Relaxed crystal structures

NiGa2Se4 (P-3m1), relaxed in r2SCAN+rVV10:
{"group": "P-3m1", "cell": {"a": 3.787, "c": 12.688}, "sites": [["Ni", "1a", 0, 0, 0], ["Se", "2d", "1/3", "2/3", 0.0977], ["Ga", "2d", "1/3", "2/3", 0.2818], ["Se", "2d", "1/3", "2/3", 0.6297]]}

CsNi3Ge3 (P-3m1), relaxed in r2SCAN+rVV10:
{"group": "P-3m1", "cell": {"a": 4.877, "c": 16.372}, "sites": [["Ni", "6i", 0.8354, 0.1646, 0.0708], ["Ge", "2d", "1/3", "2/3", 0.052], ["Ge", "2c", 0, 0, 0.1937], ["Ge", "2d", "1/3", "2/3", 0.8117], ["Cs", "2d", "1/3", "2/3", 0.3364]]}

CsNi5Ge3 (P4/mmm), relaxed in r2SCAN+rVV10:
{"group": "P4/mmm", "cell": {"a": 3.627, "c": 11.458}, "sites": [["Cs", "1a", 0, 0, 0], ["Ni", "1d", 0.5, 0.5, 0.5], ["Ni", "4i", 0, 0.5, 0.3534], ["Ge", "1b", 0, 0, 0.5], ["Ge", "2h", 0.5, 0.5, 0.2261]]}

CsNi3Ge3 (P-3m1), no spin, relaxed in r2SCAN+rVV10:
{"group": "P-3m1", "cell": {"a": 4.932, "c": 12.961}, "sites": [["Ni", "6i", 0.8355, 0.1645, 0.0882], ["Ge", "2d", "1/3", "2/3", 0.0654], ["Ge", "2c", 0, 0, 0.2412], ["Ge", "2d", "1/3", "2/3", 0.7649], ["Cs", "2d", "1/3", "2/3", 0.4008]]}

Ni3Al2GeSe4 (P63/mmc), relaxed in r2SCAN+rVV10:
{"group": "P6_3/mmc", "cell": {"a": 3.838, "c": 30.422}, "sites": [["Ni", "2c", "1/3", "2/3", 0.25], ["Ge", "2d", "1/3", "2/3", 0.75], ["Ni", "4e", 0, 0, 0.2966], ["Se", "4f", "1/3", "2/3", 0.3336], ["Al", "4f", "1/3", "2/3", 0.41], ["Se", "4f", "1/3", "2/3", 0.5551]]}

Ni3Al2Se6 (P-3m1), relaxed in r2SCAN+rVV10:
{"group": "P-3m1", "cell": {"a": 3.748, "c": 18.116}, "sites": [["Ni", "1a", 0, 0, 0], ["Se", "2d", "1/3", "2/3", 0.0734], ["Ni", "2c", 0, 0, 0.1519], ["Se", "2d", "1/3", "2/3", 0.782], ["Al", "2d", "1/3", "2/3", 0.6546], ["Se", "2d", "1/3", "2/3", 0.4068]]}

Ni5Al4Se12 (P2/m), relaxed in r2SCAN+rVV10:
{"group": "P2/m", "cell": {"a": 6.449, "b": 3.727, "c": 17.936, "beta": 89.84}, "sites": [["Ni", "1a", 0, 0, 0], ["Ni", "2m", 0.0104, 0, 0.1487], ["Ni", "2n", 0.4989, 0.5, 0.1412], ["Se", "2m", 0.336, 0, 0.07], ["Se", "2n", 0.8406, 0.5, 0.0723], ["Se", "2m", 0.6682, 0, 0.2111], ["Se", "2n", 0.1725, 0.5, 0.2166], ["Al", "2m", 0.6658, 0, 0.3409], ["Al", "2n", 0.1684, 0.5, 0.3452], ["Se", "2m", 0.3359, 0, 0.4071], ["Se", "2n", 0.8304, 0.5, 0.4046]]}

Cs2Ni33Ge15 (P-3m1), relaxed in r2SCAN+rVV10:
{"group": "P-3m1", "cell": {"a": 4.96, "c": 34.429}, "sites": [["Ge", "1a", 0, 0, 0], ["Ni", "3e", 0.5, 0, 0], ["Ge", "2d", "1/3", "2/3", 0.9409], ["Ni", "6i", 0.1668, 0.8332, 0.0592], ["Ge", "2d", "1/3", "2/3", 0.1189], ["Ni", "6i", 0.8331, 0.1669, 0.1183], ["Ge", "2c", 0, 0, 0.177], ["Ni", "6i", 0.5007, 0.4993, 0.1778], ["Ge", "2d", "1/3", "2/3", 0.7612], ["Ni", "6i", 0.1654, 0.8346, 0.2365], ["Ge", "2d", "1/3", "2/3", 0.2932], ["Ni", "6i", 0.8356, 0.1644, 0.2989], ["Ge", "2c", 0, 0, 0.3569], ["Ge", "2d", "1/3", "2/3", 0.6457], ["Cs", "2d", "1/3", "2/3", 0.4222]]}

Ni3Ga5GeSe12 (Cm), relaxed in r2SCAN+rVV10:
{"group": "Cm", "cell": {"a": 6.537, "b": 11.45, "c": 12.723, "beta": 90.94}, "sites": [["Ni", "2a", 0, 0, 0], ["Ni", "4b", 0.002, 0.3339, 0.0058], ["Ga", "2a", 0.3519, 0, 0.283], ["Ga", "4b", 0.1959, 0.168, 0.7189], ["Ga", "4b", 0.3513, 0.3331, 0.2829], ["Ge", "2a", 0.7076, 0, 0.7201], ["Se", "2a", 0.3366, 0, 0.0991], ["Se", "2a", 0.3592, 0, 0.6326], ["Se", "2a", 0.6593, 0, 0.9088], ["Se", "2a", 0.6886, 0, 0.3709], ["Se", "4b", 0.1682, 0.167, 0.9028], ["Se", "4b", 0.1884, 0.1664, 0.3709], ["Se", "4b", 0.3421, 0.3343, 0.0991], ["Se", "4b", 0.3675, 0.3239, 0.6229]]}

Cs2Ni33Ge15 (P-3m1), relaxed in r2SCAN+rVV10:
{"group": "P-3m1", "cell": {"a": 4.972, "c": 30.969}, "sites": [["Ge", "1a", 0, 0, 0], ["Ni", "3e", 0.5, 0, 0], ["Ge", "2d", "1/3", "2/3", 0.9344], ["Ni", "6i", 0.1668, 0.8332, 0.0657], ["Ge", "2d", "1/3", "2/3", 0.1319], ["Ni", "6i", 0.8331, 0.1669, 0.1313], ["Ge", "2c", 0, 0, 0.1964], ["Ni", "6i", 0.5006, 0.4994, 0.1973], ["Ge", "2d", "1/3", "2/3", 0.735], ["Ni", "6i", 0.1653, 0.8347, 0.2625], ["Ge", "2d", "1/3", "2/3", 0.3252], ["Ni", "6i", 0.8356, 0.1644, 0.3317], ["Ge", "2c", 0, 0, 0.3957], ["Ge", "2d", "1/3", "2/3", 0.607], ["Cs", "2d", "1/3", "2/3", 0.4607]]}

Cs2Ni33Ge15 (P4/mmm), relaxed in r2SCAN+rVV10:
{"group": "P4/mmm", "cell": {"a": 5.068, "c": 25.47}, "sites": [["Ge", "1a", 0, 0, 0], ["Ni", "1c", 0.5, 0.5, 0], ["Ge", "2f", 0, 0.5, 0], ["Ni", "8r", 0.2495, 0.2495, 0.067], ["Ni", "2g", 0, 0, 0.1353], ["Ni", "2h", 0.5, 0.5, 0.1348], ["Ge", "4i", 0, 0.5, 0.1375], ["Ni", "8r", 0.2501, 0.2501, 0.2033], ["Ni", "2g", 0, 0, 0.2692], ["Ni", "2h", 0.5, 0.5, 0.2693], ["Ge", "4i", 0, 0.5, 0.2742], ["Ni", "8r", 0.2499, 0.2499, 0.339], ["Ge", "2g", 0, 0, 0.3975], ["Ge", "2h", 0.5, 0.5, 0.3974], ["Cs", "2e", 0, 0.5, 0.5]]}
